Relaxed point defects in Ir3Si5 (P21/c)

Each is one defect in a periodic cell, named by the atoms that it adds and removes. Nearby atoms may have rearranged, and its site needn't be the most stable one. Unless it was free, the lattice is the bulk crystal's, which may come from another functional.

One interstitial Fe atom (FeIr48Si80, charge +4), relaxed in r2SCAN:
129
Lattice="-5.1598 0 10.3474 -12.8536 0 0.0011 0 -14.2235 0" pbc="T T T"
Ir -7.925 -9.459 0.072
Ir -1.482 -9.445 0.051
Si -10.614 -0.932 0.099
Si -4.223 -0.913 0.095
Fe -11.951 -10.676 0.438
Si -7.249 -4.875 0.708
Si -0.835 -4.872 0.703
Si -8.457 -7.262 0.772
Si -2.046 -7.244 0.778
Si -6.6 -12.098 0.931
Si -13.154 -12.381 1.003
Ir -4.147 -8.451 1.061
Ir -10.596 -8.42 1.088
Si -1.459 -1.658 1.128
Si -7.867 -1.627 1.125
Ir -10.641 -12.879 1.154
Ir -4.259 -12.818 1.164
Si -9.634 -10.652 1.442
Ir -12.016 -2.383 1.39
Ir -5.585 -2.38 1.391
Si -3.203 -10.652 1.455
Si -11.593 -6.28 1.709
Si -5.167 -6.311 1.699
Si -6.429 -8.668 1.786
Si -12.879 -8.621 1.802
Si -10.289 -3.997 2.012
Si -3.868 -4.015 2.007
Si -5.826 -0.184 2.123
Si -12.238 -0.219 2.157
Ir -1.73 -13.654 2.394
Ir -8.114 -13.624 2.356
Ir -7.996 -3.601 2.528
Ir -1.575 -3.612 2.53
Ir -13.819 -10.708 2.596
Ir -7.423 -10.71 2.645
Ir -13.744 -6.502 2.82
Ir -7.321 -6.507 2.806
Si -11.529 -11.14 3.125
Si -9.61 -7.292 3.063
Si -3.179 -7.291 3.055
Si -5.126 -11.126 3.157
Si -8.979 -1.568 3.388
Si -2.573 -1.592 3.398
Si -10.248 -13.438 3.483
Si -3.854 -13.418 3.496
Si -12.228 -3.546 3.7
Si -5.795 -3.533 3.688
Ir -9.844 -9.502 3.787
Ir -3.404 -9.497 3.788
Si -7.559 -8.722 4.039
Ir -11.179 -5.72 4.024
Ir -4.756 -5.716 4.011
Si -13.977 -8.738 4.054
Ir -11.252 -1.346 4.116
Ir -4.839 -1.322 4.113
Si -8.841 -4.981 4.232
Si -2.413 -4.989 4.238
Si -14.577 -11.987 4.446
Si -13.394 -0.168 4.411
Si -6.966 -0.15 4.399
Si -8.157 -12.002 4.455
Si -11.215 -8.003 5.09
Si -4.793 -7.999 5.059
Ir -13.911 -2.354 5.109
Ir -7.48 -2.343 5.108
Ir -10.501 -11.879 5.243
Ir -4.062 -11.857 5.275
Si -13.215 -6.227 5.261
Si -6.794 -6.218 5.251
Si -9.827 -2.249 5.894
Si -3.405 -2.23 5.882
Si -11.039 -14.081 5.957
Si -4.611 -14.067 5.965
Si -15.605 -9.27 6.12
Si -9.172 -9.251 6.106
Ir -13.167 -12.892 6.245
Ir -6.74 -12.889 6.268
Ir -13.262 -8.534 6.33
Ir -6.83 -8.519 6.315
Si -10.455 -5.493 6.293
Si -4.023 -5.46 6.276
Ir -8.165 -4.737 6.545
Ir -14.586 -4.74 6.552
Si -12.2 -10.699 6.66
Si -5.767 -10.691 6.663
Si -14.168 -0.818 6.882
Si -7.747 -0.816 6.882
Si -15.431 -12.676 6.978
Si -9.023 -12.679 6.968
Si -12.866 -3.115 7.185
Si -6.444 -3.113 7.174
Si -14.82 -6.93 7.271
Si -8.418 -6.93 7.268
Ir -10.691 -7.737 7.522
Ir -4.267 -7.698 7.481
Ir -10.573 -3.526 7.703
Ir -4.148 -3.503 7.696
Ir -9.996 -10.632 7.824
Ir -16.43 -10.634 7.905
Ir -16.317 -0.611 8
Ir -9.897 -0.615 7.992
Si -12.188 -14.056 8.229
Si -5.763 -14.057 8.235
Si -14.108 -10.202 8.317
Si -7.706 -10.221 8.328
Si -5.147 -5.514 8.542
Si -12.831 -7.914 8.644
Si -6.46 -7.88 8.603
Si -11.554 -5.561 8.554
Si -14.8 -3.575 8.853
Si -8.381 -3.575 8.862
Ir -12.421 -11.856 8.961
Ir -5.981 -11.851 9.012
Si -16.553 -12.663 9.231
Si -10.146 -12.616 9.227
Ir -13.749 -1.411 9.195
Ir -7.34 -1.401 9.202
Ir -13.825 -5.775 9.268
Ir -7.411 -5.776 9.267
Si -11.415 -2.148 9.414
Si -4.993 -2.131 9.416
Si -17.208 -9.012 9.465
Si -10.747 -9.344 9.63
Si -9.541 -6.965 9.554
Si -15.932 -6.898 9.563
Si -7.444 -13.363 10.233
Si -13.777 -13.358 10.258
Ir -16.5 -4.754 10.275
Ir -10.06 -4.777 10.278

One interstitial Fe atom (FeIr48Si80, charge +1, atomic moments summing to 1.1 μB), loosely relaxed in r2SCAN:
129
Lattice="-5.1598 0 10.3474 -12.8536 0 0.0011 0 -14.2235 0" pbc="T T T"
Fe -6.431 0 0.001
Ir -7.938 -9.465 0.072
Ir -1.532 -9.442 0.062
Si -10.632 -0.904 0.097
Si -4.166 -0.915 0.143
Si -7.269 -4.898 0.711
Si -0.821 -4.872 0.703
Si -8.474 -7.274 0.787
Si -2.042 -7.253 0.787
Si -13.021 -12.095 0.94
Si -6.569 -11.987 0.91
Ir -10.677 -12.826 1.15
Ir -10.607 -8.448 1.069
Ir -4.177 -8.427 1.069
Si -7.907 -1.648 1.125
Si -1.443 -1.614 1.128
Ir -4.238 -12.78 1.163
Ir -12.018 -2.373 1.38
Ir -5.563 -2.362 1.418
Si -9.63 -10.647 1.494
Si -3.196 -10.623 1.498
Si -11.598 -6.314 1.705
Si -5.174 -6.299 1.703
Si -12.88 -8.668 1.777
Si -6.443 -8.659 1.789
Si -10.3 -4.007 2.007
Si -3.873 -4.007 2.003
Si -12.252 -0.177 2.115
Si -5.781 -0.156 2.226
Ir -8.105 -13.624 2.348
Ir -1.692 -13.608 2.347
Ir -7.998 -3.601 2.534
Ir -1.579 -3.595 2.523
Ir -13.857 -10.701 2.646
Ir -7.431 -10.699 2.656
Ir -13.743 -6.497 2.821
Ir -7.317 -6.499 2.819
Si -9.611 -7.29 3.049
Si -3.182 -7.281 3.051
Si -11.561 -11.103 3.162
Si -5.142 -11.095 3.188
Si -8.977 -1.566 3.39
Si -2.556 -1.562 3.395
Si -10.253 -13.421 3.452
Si -3.821 -13.407 3.481
Si -12.232 -3.538 3.681
Si -5.806 -3.53 3.698
Ir -9.84 -9.481 3.797
Ir -3.413 -9.474 3.797
Si -13.983 -8.721 4.048
Ir -11.186 -5.719 4.021
Ir -4.758 -5.708 4.021
Si -7.558 -8.718 4.053
Ir -11.245 -1.332 4.097
Ir -4.82 -1.331 4.132
Si -8.849 -4.994 4.234
Si -2.418 -4.986 4.232
Si -13.39 -0.154 4.37
Si -6.972 -0.153 4.406
Si -14.619 -11.973 4.462
Si -8.18 -11.976 4.471
Si -11.224 -8.009 5.083
Si -4.794 -8.001 5.084
Ir -13.9 -2.344 5.104
Ir -7.486 -2.333 5.122
Ir -10.531 -11.893 5.224
Ir -4.117 -11.882 5.242
Si -13.223 -6.224 5.262
Si -6.793 -6.217 5.263
Si -11.044 -14.073 5.941
Si -9.837 -2.252 5.873
Si -3.398 -2.252 5.884
Si -4.627 -14.072 5.977
Si -15.599 -9.24 6.114
Si -9.168 -9.231 6.113
Ir -13.197 -12.894 6.214
Ir -6.772 -12.893 6.25
Ir -13.259 -8.518 6.325
Ir -6.831 -8.507 6.325
Si -10.459 -5.508 6.293
Si -4.034 -5.505 6.298
Ir -14.604 -4.751 6.549
Ir -8.177 -4.744 6.549
Si -12.21 -10.695 6.649
Si -5.784 -10.688 6.666
Si -14.196 -0.818 6.864
Si -7.764 -0.805 6.894
Si -15.461 -12.664 6.951
Si -9.039 -12.659 6.955
Si -12.876 -3.129 7.159
Si -6.455 -3.122 7.185
Si -14.835 -6.944 7.295
Si -8.406 -6.935 7.298
Ir -10.701 -7.726 7.527
Ir -4.274 -7.728 7.526
Ir -10.585 -3.527 7.69
Ir -4.16 -3.525 7.701
Ir -16.437 -10.63 7.824
Ir -10.018 -10.625 7.812
Ir -16.325 -0.618 8
Ir -9.912 -0.602 8
Si -12.236 -14.069 8.121
Si -5.765 -14.049 8.231
Si -14.144 -10.219 8.344
Si -7.717 -10.219 8.34
Si -12.844 -7.926 8.643
Si -6.419 -7.911 8.641
Si -11.574 -5.566 8.557
Si -5.138 -5.557 8.569
Si -14.82 -3.603 8.849
Ir -12.453 -11.863 8.929
Si -8.386 -3.579 8.852
Ir -5.999 -11.853 8.967
Si -16.574 -12.612 9.218
Si -10.11 -12.578 9.22
Ir -13.779 -1.445 9.182
Ir -7.339 -1.399 9.196
Ir -13.839 -5.798 9.278
Ir -7.41 -5.778 9.277
Si -11.446 -2.238 9.436
Si -4.996 -2.131 9.406
Si -17.196 -9.353 9.643
Si -10.748 -9.328 9.635
Si -15.975 -6.972 9.559
Si -9.543 -6.952 9.559
Si -13.849 -13.31 10.204
Si -7.384 -13.322 10.249
Ir -16.485 -4.783 10.284
Ir -10.079 -4.76 10.274

One interstitial Fe atom (FeIr48Si80, charge +3, atomic moments summing to 1.2 μB), loosely relaxed in r2SCAN:
129
Lattice="-5.1598 0 10.3474 -12.8536 0 0.0011 0 -14.2235 0" pbc="T T T"
Ir -7.917 -9.453 0.066
Ir -1.483 -9.449 0.057
Si -10.616 -0.931 0.102
Si -4.228 -0.916 0.096
Fe -11.917 -10.674 0.455
Si -7.24 -4.869 0.703
Si -0.827 -4.863 0.698
Si -8.455 -7.264 0.773
Si -2.043 -7.245 0.779
Si -6.595 -12.101 0.934
Si -13.168 -12.374 0.999
Ir -10.647 -12.867 1.149
Ir -4.14 -8.454 1.065
Ir -10.602 -8.426 1.075
Si -1.465 -1.653 1.13
Si -7.873 -1.622 1.128
Ir -4.259 -12.825 1.164
Ir -12.024 -2.378 1.381
Ir -5.594 -2.381 1.383
Si -3.208 -10.657 1.464
Si -9.589 -10.642 1.484
Si -11.594 -6.281 1.708
Si -5.163 -6.313 1.7
Si -6.427 -8.671 1.787
Si -12.88 -8.622 1.81
Si -10.292 -3.987 2.007
Si -3.87 -4.006 2.006
Si -5.828 -0.189 2.128
Si -12.241 -0.214 2.16
Ir -1.735 -13.653 2.393
Ir -8.113 -13.616 2.357
Ir -8 -3.6 2.526
Ir -1.574 -3.61 2.53
Ir -13.82 -10.711 2.609
Ir -7.412 -10.714 2.654
Ir -13.744 -6.504 2.821
Ir -7.318 -6.507 2.807
Si -9.608 -7.283 3.053
Si -3.178 -7.289 3.057
Si -11.535 -11.128 3.173
Si -5.121 -11.122 3.162
Si -8.976 -1.568 3.399
Si -2.568 -1.592 3.406
Si -10.25 -13.438 3.482
Si -3.856 -13.424 3.497
Si -12.231 -3.541 3.694
Si -5.803 -3.534 3.687
Ir -9.849 -9.477 3.781
Ir -3.396 -9.493 3.793
Si -7.559 -8.725 4.04
Ir -11.182 -5.72 4.021
Ir -4.759 -5.719 4.013
Si -13.975 -8.736 4.059
Ir -11.249 -1.337 4.116
Ir -4.832 -1.327 4.114
Si -8.843 -4.981 4.231
Si -2.419 -4.986 4.237
Si -13.395 -0.165 4.405
Si -6.962 -0.15 4.395
Si -14.592 -11.985 4.457
Si -8.161 -12 4.473
Si -11.219 -8.001 5.086
Si -4.794 -8.002 5.057
Ir -13.897 -2.348 5.115
Ir -7.472 -2.337 5.113
Ir -10.508 -11.889 5.245
Ir -4.082 -11.864 5.268
Si -13.217 -6.219 5.264
Si -6.796 -6.217 5.252
Si -9.821 -2.251 5.881
Si -3.395 -2.238 5.876
Si -11.041 -14.082 5.964
Si -4.612 -14.075 5.968
Si -15.602 -9.265 6.118
Si -9.174 -9.254 6.1
Ir -13.174 -12.892 6.242
Ir -6.739 -12.897 6.264
Ir -13.261 -8.53 6.332
Ir -6.831 -8.515 6.315
Si -10.457 -5.493 6.292
Si -4.028 -5.461 6.278
Ir -8.169 -4.743 6.546
Ir -14.594 -4.74 6.55
Si -12.192 -10.7 6.656
Si -5.777 -10.693 6.659
Si -14.167 -0.815 6.884
Si -7.751 -0.816 6.884
Si -15.435 -12.676 6.965
Si -9.021 -12.68 6.962
Si -12.865 -3.123 7.177
Si -6.444 -3.12 7.17
Si -14.821 -6.927 7.273
Si -8.42 -6.932 7.272
Ir -10.692 -7.736 7.517
Ir -4.271 -7.696 7.475
Ir -10.573 -3.523 7.7
Ir -4.148 -3.503 7.699
Ir -9.996 -10.637 7.822
Ir -16.428 -10.634 7.886
Ir -16.317 -0.613 8.003
Ir -9.897 -0.618 7.999
Si -12.187 -14.057 8.224
Si -5.767 -14.064 8.226
Si -14.107 -10.207 8.314
Si -7.708 -10.226 8.326
Si -5.144 -5.513 8.55
Si -12.825 -7.913 8.641
Si -6.464 -7.884 8.605
Si -11.549 -5.557 8.559
Si -14.801 -3.578 8.85
Si -8.383 -3.58 8.856
Ir -12.424 -11.859 8.963
Ir -5.99 -11.861 8.995
Si -16.555 -12.669 9.213
Si -10.146 -12.62 9.224
Ir -13.753 -1.409 9.197
Ir -7.345 -1.402 9.203
Ir -13.816 -5.782 9.269
Ir -7.404 -5.781 9.27
Si -17.214 -9.017 9.45
Si -11.422 -2.146 9.409
Si -5.002 -2.129 9.411
Si -10.736 -9.347 9.629
Si -9.538 -6.968 9.553
Si -15.929 -6.898 9.555
Si -7.445 -13.364 10.229
Si -13.78 -13.356 10.259
Ir -16.49 -4.761 10.279
Ir -10.051 -4.784 10.281

One interstitial Fe atom (FeIr96Si160, charge +2), relaxed in r2SCAN:
257
Lattice="-11.5866 0 10.348 14.1206 0 10.3457 1.267 14.2235 10.3469" pbc="T T T"
Ir -1.694 0.615 2.347
Si 1.294 3.13 3.159
Si 2.591 0.808 3.454
Si -1.77 2.241 4.451
Ir 2.319 2.342 5.224
Si 1.818 0.157 5.931
Si -4.622 0.147 5.962
Si 3.689 4.996 6.107
Ir -0.338 1.332 6.214
Ir 6.092 1.327 6.243
Ir -0.4 5.706 6.327
Si 0.648 3.53 6.645
Si -2.605 1.56 6.941
Si 3.828 1.572 6.933
Ir 2.159 6.498 7.527
Ir -3.574 3.592 7.82
Ir 2.84 3.599 7.808
Si 0.632 0.151 8.1
Si -5.76 0.175 8.226
Si 7.095 0.175 8.222
Si -1.276 3.997 8.34
Si 5.145 4.002 8.333
Si 0.017 6.301 8.645
Si 1.294 8.667 8.572
Ir 0.412 2.327 8.95
Ir -5.993 2.369 8.968
Ir 6.855 2.367 8.965
Si -3.714 1.618 9.217
Si 9.143 1.612 9.221
Si 2.765 1.655 9.195
Ir -0.976 8.43 9.281
Si 1.433 12.095 9.41
Si -4.337 4.873 9.64
Si 2.112 4.899 9.633
Si 8.514 4.872 9.64
Si -3.117 7.257 9.561
Si 3.317 7.266 9.561
Si -1.015 0.933 10.216
Si 5.482 0.895 10.244
Si -7.373 0.895 10.254
Si 11.905 0.893 10.253
Ir 2.8 9.452 10.288
Fe 1.264 0.002 10.35
Ir -6.69 4.777 10.407
Ir -0.237 4.751 10.416
Ir 6.158 4.769 10.408
Si -0.773 6.953 11.134
Si 5.654 6.964 11.134
Si 0.446 9.35 11.053
Si -5.327 2.132 11.289
Si 7.528 2.131 11.285
Si 1.113 2.25 11.273
Ir -2.91 5.778 11.416
Ir 3.517 5.785 11.418
Ir 9.937 5.781 11.414
Ir -9.409 1.406 11.495
Ir -2.986 1.403 11.503
Ir 3.413 1.408 11.484
Ir 9.865 1.4 11.496
Si -0.183 12.609 11.473
Ir 2.104 11.858 11.729
Si -8.362 3.587 11.83
Si -1.94 3.583 11.849
Si 4.49 3.582 11.842
Si 10.916 3.579 11.831
Si -5.184 5.558 12.122
Si 1.251 5.566 12.139
Si 7.667 5.553 12.12
Si -3.901 7.916 12.055
Si 2.528 7.92 12.054
Si 8.95 7.915 12.052
Si 3.826 10.234 12.348
Si -2.604 10.231 12.352
Si 1.87 14.053 12.462
Ir -6.848 0.619 12.698
Ir -0.41 0.595 12.689
Ir 5.992 0.61 12.687
Ir -0.309 10.63 12.873
Ir 6.121 10.634 12.875
Ir -6.162 3.526 12.994
Ir 0.257 3.528 13.016
Ir 6.685 3.518 12.992
Ir 13.116 3.523 12.987
Ir -6.048 7.727 13.167
Ir 0.378 7.724 13.165
Ir 6.806 7.725 13.166
Si -8.343 6.943 13.395
Si -1.918 6.939 13.398
Si 4.513 6.939 13.398
Si 10.934 6.935 13.396
Si -3.87 3.126 13.524
Si 8.984 3.125 13.515
Si 2.541 3.136 13.555
Si -1.295 12.665 13.734
Si 5.141 12.67 13.734
Si -2.563 0.803 13.808
Si 3.878 0.813 13.831
Si 10.281 0.805 13.81
Si -4.539 10.691 14.034
Si 1.89 10.689 14.027
Si 8.314 10.693 14.036
Ir -2.147 4.748 14.147
Ir 4.28 4.742 14.139
Ir 10.708 4.744 14.143
Ir -8.573 4.753 14.141
Si -6.285 5.505 14.393
Si 0.133 5.514 14.404
Si 6.569 5.501 14.394
Si 12.995 5.498 14.394
Ir -3.49 8.513 14.371
Ir 2.936 8.511 14.37
Ir 9.363 8.513 14.37
Ir 2.871 12.892 14.447
Ir -3.561 12.896 14.452
Si -7.575 9.236 14.584
Si -1.151 9.239 14.58
Si 5.278 9.236 14.575
Si 0.726 14.073 14.714
Si 7.158 14.079 14.731
Si -6.913 2.241 14.806
Si -0.49 2.247 14.828
Si 5.945 2.245 14.821
Si -9.951 6.223 15.43
Si -3.525 6.221 15.432
Si 2.902 6.218 15.43
Si 9.328 6.218 15.429
Ir -6.204 11.886 15.461
Ir 0.215 11.886 15.452
Ir 6.638 11.895 15.463
Ir -2.837 2.329 15.578
Ir 3.587 2.338 15.589
Ir 10.006 2.338 15.58
Si -5.526 8.005 15.612
Si 0.9 8.006 15.611
Si 7.327 8.002 15.608
Si 13.753 8 15.611
Si -2.143 11.978 16.22
Si 4.292 11.976 16.211
Si 10.715 11.983 16.235
Si -3.356 0.144 16.31
Si 3.076 0.151 16.327
Si -1.476 4.988 16.466
Si 4.953 4.984 16.461
Si 11.377 4.987 16.457
Ir 0.93 1.331 16.594
Ir 7.363 1.328 16.588
Si -9.193 8.726 16.647
Si -2.767 8.723 16.647
Si 3.669 8.709 16.637
Si 10.087 8.719 16.648
Ir -5.561 5.71 16.671
Ir 0.866 5.713 16.671
Ir 7.292 5.711 16.67
Ir -6.906 9.479 16.898
Ir -0.478 9.481 16.902
Ir 5.95 9.475 16.894
Ir 12.375 9.471 16.9
Si -4.512 3.53 17.005
Si 1.912 3.535 17.014
Si 8.341 3.533 17.007
Si -6.479 13.418 17.231
Si -0.076 13.411 17.21
Si 6.364 13.421 17.234
Si -1.339 1.554 17.306
Si 5.097 1.558 17.307
Si -5.182 11.099 17.526
Si 1.261 11.088 17.487
Si 7.672 11.098 17.517
Si -7.132 7.289 17.645
Si -0.711 7.285 17.643
Si 5.72 7.285 17.643
Si 12.145 7.28 17.646
Ir -3.004 6.498 17.875
Ir 3.424 6.499 17.875
Ir 9.85 6.496 17.874
Ir -2.883 10.705 18.049
Ir 3.545 10.696 18.024
Ir 9.964 10.698 18.047
Ir -9.314 10.701 18.054
Ir -2.319 3.59 18.166
Ir 4.111 3.593 18.168
Ir 10.65 13.605 18.343
Ir -2.19 13.613 18.354
Ir 4.212 13.628 18.355
Si 1.932 0.171 18.579
Si -0.025 3.99 18.693
Si 6.406 3.993 18.689
Si -3.865 8.67 18.92
Si 2.551 8.658 18.902
Si 8.986 8.666 18.918
Si -5.148 6.309 18.99
Si 1.274 6.303 18.986
Si 7.703 6.308 18.986
Si -7.114 10.645 19.21
Si -0.688 10.642 19.199
Si 5.742 10.64 19.192
Si 12.164 10.636 19.211
Ir 1.698 2.365 19.312
Ir -6.063 12.824 19.545
Ir 6.789 12.819 19.538
Ir 13.212 12.818 19.546
Si 3.985 1.614 19.568
Ir -6.135 8.443 19.627
Ir 0.285 8.439 19.623
Ir 6.712 8.445 19.625
Ir 0.39 12.814 19.557
Si 2.69 11.974 19.768
Si -3.726 12.092 19.755
Si 9.129 12.091 19.752
Si -1.852 7.259 19.907
Si 4.575 7.27 19.907
Si 3.356 4.874 19.988
Ir 10.491 9.447 20.634
Ir -2.356 9.455 20.633
Ir 4.039 9.473 20.625
Ir 1.002 4.772 20.753
Si -8.103 13.331 20.788
Si -1.68 13.329 20.797
Si 4.819 13.29 20.827
Si 11.175 13.328 20.787
Si 1.689 9.324 21.408
Si 8.139 9.35 21.401
Si -4.712 9.351 21.401
Si 0.485 6.958 21.48
Si 6.919 6.967 21.48
Si 2.369 2.128 21.631
Ir 4.778 5.793 21.76
Si -5.34 12.612 21.819
Si 1.037 12.567 21.845
Si 7.516 12.606 21.824
Ir -3.053 11.857 22.076
Ir 3.392 11.897 22.092
Ir 9.795 11.855 22.073
Si 3.785 7.922 22.396
Si 2.508 5.557 22.469
Si -1.342 10.222 22.708
Si 5.077 10.227 22.701
Si -3.293 14.049 22.819
Si 9.562 14.049 22.815
Si 3.17 14.073 22.942
Ir 0.963 10.625 23.233
Ir 7.376 10.631 23.22
Ir 1.643 7.726 23.514
Si -0.025 12.653 24.107
Si 6.407 12.663 24.1
Si 3.154 10.693 24.396
Ir 4.202 8.517 24.714
Ir -2.29 12.896 24.798
Ir 4.14 12.892 24.827
Si 0.114 9.228 24.934
Si 1.985 14.066 25.11
Si 8.423 14.076 25.078
Ir 1.482 11.882 25.817
Si 5.572 11.982 26.59
Si 1.211 13.415 27.587
Si 2.509 11.094 27.881
Ir 5.496 13.609 28.694

One interstitial Fe atom (FeIr96Si160, atomic moments summing to 2 μB), relaxed in r2SCAN:
257
Lattice="-11.5866 0 10.348 14.1206 0 10.3457 1.267 14.2235 10.3469" pbc="T T T"
Ir -1.692 0.614 2.347
Si 1.292 3.125 3.165
Si 2.592 0.805 3.459
Si -1.768 2.24 4.455
Ir 2.318 2.339 5.227
Si 1.811 0.151 5.94
Si -4.626 0.147 5.959
Si 3.686 4.987 6.11
Ir -0.344 1.335 6.218
Ir 6.092 1.328 6.242
Ir -0.403 5.711 6.322
Si 0.644 3.534 6.65
Si -2.609 1.558 6.946
Si 3.82 1.554 6.949
Ir 2.157 6.497 7.526
Ir -3.586 3.591 7.819
Ir 2.845 3.593 7.81
Si 0.633 0.165 8.13
Si -5.766 0.173 8.223
Si 7.088 0.174 8.224
Si -1.292 3.999 8.342
Si 5.141 3.991 8.339
Si 0.012 6.304 8.64
Si 1.292 8.666 8.57
Ir 0.406 2.382 8.924
Ir -5.998 2.366 8.968
Ir 6.859 2.366 8.968
Si -3.716 1.609 9.217
Si 2.741 1.628 9.221
Si 9.144 1.612 9.219
Ir -0.979 8.436 9.278
Si 1.43 12.097 9.405
Si -4.338 4.872 9.642
Si 2.098 4.879 9.635
Si 8.517 4.872 9.639
Si -3.118 7.257 9.559
Si 3.311 7.26 9.558
Si -0.978 0.922 10.22
Si 5.47 0.895 10.249
Si -7.372 0.891 10.256
Si 11.908 0.893 10.252
Ir 2.797 9.449 10.286
Fe 1.253 0.004 10.356
Ir -6.69 4.774 10.408
Ir -0.253 4.771 10.412
Ir 6.166 4.775 10.406
Si -0.775 6.962 11.135
Si 5.652 6.965 11.133
Si 0.444 9.349 11.051
Si -5.324 2.127 11.288
Si 7.528 2.125 11.287
Si 1.117 2.21 11.268
Ir -2.913 5.781 11.415
Ir 3.515 5.786 11.415
Ir 9.94 5.782 11.415
Ir -9.41 1.402 11.496
Ir -2.986 1.403 11.497
Ir 3.467 1.436 11.519
Ir 9.87 1.4 11.494
Si -0.186 12.61 11.472
Ir 2.099 11.856 11.723
Si -8.362 3.582 11.833
Si -1.933 3.579 11.84
Si 4.5 3.592 11.841
Si 10.918 3.58 11.83
Si -5.184 5.555 12.123
Si 1.247 5.562 12.13
Si 7.669 5.557 12.122
Si -3.903 7.915 12.054
Si 2.524 7.918 12.054
Si 8.951 7.915 12.054
Si -2.605 10.231 12.349
Si 3.822 10.234 12.349
Si 1.87 14.049 12.466
Ir -6.848 0.614 12.698
Ir -0.434 0.612 12.737
Ir 6.01 0.615 12.701
Ir -0.311 10.631 12.871
Ir 6.117 10.632 12.872
Ir -6.163 3.522 12.993
Ir 0.264 3.528 13.003
Ir 6.694 3.523 12.995
Ir 13.116 3.522 12.987
Ir -6.05 7.726 13.166
Ir 0.376 7.728 13.166
Ir 6.804 7.727 13.166
Si -8.344 6.938 13.396
Si -1.918 6.938 13.396
Si 4.511 6.94 13.396
Si 10.936 6.936 13.396
Si -3.868 3.123 13.519
Si 2.561 3.118 13.522
Si 8.989 3.123 13.512
Si -1.291 12.666 13.738
Si 5.14 12.667 13.741
Si -2.573 0.806 13.813
Si 3.874 0.808 13.826
Si 10.283 0.804 13.809
Si -4.536 10.692 14.033
Si 1.889 10.691 14.03
Si 8.317 10.691 14.031
Ir -8.572 4.747 14.142
Ir -2.146 4.747 14.144
Ir 4.283 4.748 14.144
Ir 10.71 4.745 14.143
Si -6.286 5.501 14.393
Si 0.14 5.505 14.396
Si 6.569 5.503 14.394
Si 12.995 5.5 14.392
Ir -3.492 8.512 14.369
Ir 2.935 8.512 14.37
Ir 9.362 8.51 14.37
Ir -3.559 12.894 14.45
Ir 2.869 12.892 14.446
Si -7.578 9.238 14.578
Si -1.152 9.238 14.577
Si 5.276 9.238 14.577
Si 0.728 14.072 14.722
Si 7.158 14.075 14.731
Si -6.915 2.237 14.813
Si -0.494 2.233 14.812
Si 5.942 2.243 14.816
Si -9.951 6.22 15.43
Si -3.525 6.219 15.43
Si 2.902 6.219 15.43
Si 9.33 6.218 15.429
Ir -6.205 11.885 15.461
Ir 0.215 11.883 15.452
Ir 6.644 11.885 15.457
Ir -2.845 2.338 15.582
Ir 3.586 2.339 15.586
Ir 10.005 2.337 15.578
Si -5.529 8.004 15.61
Si 0.898 8.003 15.609
Si 7.325 8.003 15.609
Si 13.751 8.003 15.609
Si -2.141 11.979 16.222
Si 4.293 11.988 16.226
Si 10.715 11.985 16.226
Si -3.358 0.148 16.307
Si 3.072 0.15 16.317
Si -1.476 4.983 16.461
Si 4.952 4.984 16.462
Si 11.378 4.984 16.46
Ir 0.931 1.33 16.594
Ir 7.359 1.328 16.589
Si -9.195 8.722 16.647
Si -2.769 8.72 16.645
Si 3.661 8.717 16.642
Si 10.086 8.721 16.646
Ir -5.562 5.712 16.669
Ir 0.865 5.71 16.669
Ir 7.292 5.711 16.67
Ir -6.91 9.477 16.896
Ir -0.483 9.474 16.895
Ir 5.947 9.475 16.895
Ir 12.372 9.475 16.897
Si -4.517 3.531 17.008
Si 1.911 3.532 17.008
Si 8.336 3.53 17.006
Si -6.483 13.419 17.229
Si -0.073 13.414 17.213
Si 6.372 13.417 17.226
Si -1.34 1.556 17.297
Si 5.091 1.556 17.301
Si -5.188 11.099 17.527
Si 1.24 11.102 17.515
Si 7.668 11.099 17.52
Si -7.136 7.286 17.643
Si -0.711 7.282 17.643
Si 5.718 7.285 17.643
Si 12.144 7.284 17.643
Ir -3.004 6.496 17.873
Ir 3.424 6.495 17.873
Ir 9.85 6.496 17.873
Ir -2.894 10.699 18.044
Ir 3.537 10.695 18.036
Ir 9.963 10.7 18.046
Ir -9.316 10.7 18.052
Ir -2.317 3.591 18.166
Ir 4.111 3.592 18.168
Ir -2.21 13.607 18.338
Ir 4.233 13.611 18.307
Ir 10.648 13.608 18.34
Si 1.93 0.173 18.573
Si -0.021 3.988 18.69
Si 6.405 3.991 18.69
Si -3.869 8.665 18.917
Si 2.554 8.66 18.909
Si 8.984 8.667 18.916
Si -5.15 6.307 18.985
Si 1.276 6.305 18.985
Si 7.703 6.307 18.985
Si -7.118 10.642 19.209
Si -0.7 10.63 19.198
Si 5.734 10.643 19.199
Si 12.162 10.64 19.206
Ir 1.701 2.366 19.316
Ir -6.07 12.822 19.544
Ir 0.333 12.785 19.519
Ir 6.786 12.82 19.541
Ir 13.21 12.821 19.542
Si 3.986 1.612 19.567
Ir -6.14 8.44 19.624
Ir 0.285 8.436 19.624
Ir 6.713 8.441 19.624
Si 2.684 12.016 19.77
Si -3.728 12.097 19.752
Si 9.124 12.095 19.75
Si -1.852 7.257 19.906
Si 4.575 7.26 19.904
Si 3.356 4.873 19.987
Ir -2.366 9.447 20.633
Ir 10.49 9.447 20.631
Ir 4.054 9.451 20.626
Ir 1.003 4.774 20.753
Si -8.108 13.329 20.786
Si -1.668 13.326 20.791
Si 4.775 13.303 20.817
Si 11.172 13.331 20.782
Si -4.717 9.35 21.399
Si 1.702 9.343 21.404
Si 8.138 9.349 21.397
Si 0.489 6.962 21.481
Si 6.918 6.965 21.48
Si 2.371 2.126 21.634
Ir 4.779 5.786 21.761
Si -5.344 12.611 21.82
Si 1.057 12.593 21.817
Si 7.515 12.612 21.821
Ir 3.394 11.841 22.112
Ir -3.059 11.856 22.071
Ir 9.797 11.856 22.071
Si 3.789 7.918 22.399
Si 2.508 5.556 22.469
Si -1.341 10.231 22.7
Si 5.091 10.224 22.696
Si -3.288 14.048 22.815
Si 9.566 14.049 22.816
Si 3.168 14.057 22.912
Ir 0.956 10.63 23.228
Ir 7.386 10.631 23.219
Ir 1.643 7.725 23.513
Si -0.02 12.669 24.089
Si 6.41 12.664 24.093
Si 3.156 10.688 24.389
Ir 4.203 8.511 24.717
Ir -2.292 12.894 24.797
Ir 4.145 12.886 24.822
Si 0.114 9.236 24.928
Si 1.989 14.071 25.1
Si 8.427 14.075 25.08
Ir 1.482 11.883 25.812
Si 5.569 11.982 26.585
Si 1.208 13.417 27.579
Si 2.508 11.097 27.874
Ir 5.492 13.608 28.692
